Relaxed point defects in MgSnN2 (Pna21)

Each is one defect in a periodic cell, named by the atoms that it adds and removes. Nearby atoms may have rearranged, and its site needn't be the most stable one. Unless it was free, the lattice is the bulk crystal's, which may come from another functional.

One interstitial H atom (HMg4N8Sn4), relaxed in r2SCAN with the lattice free:
17
Lattice="-0.0275 -0.0359 5.6454 5.9895 0.0136 -0.0296 0.0157 6.9533 -0.0447" pbc="T T T"
Sn 0.496 0.934 0.012
Sn 3.459 2.666 -0.023
H 0.308 4.165 1.578
N 3.45 6.166 2.042
N 0.455 0.929 2.107
N 3.444 2.643 2.076
N 0.443 4.388 2.57
Mg 2.426 0.933 2.804
Mg 5.369 2.529 2.847
Sn 2.618 4.407 2.779
Sn 5.389 6.289 2.768
N 2.427 0.928 4.933
Mg 0.457 4.357 4.897
N 2.527 4.368 4.884
N 5.464 6.185 4.87
N 5.411 2.597 4.954
Mg 3.451 6.138 5.568
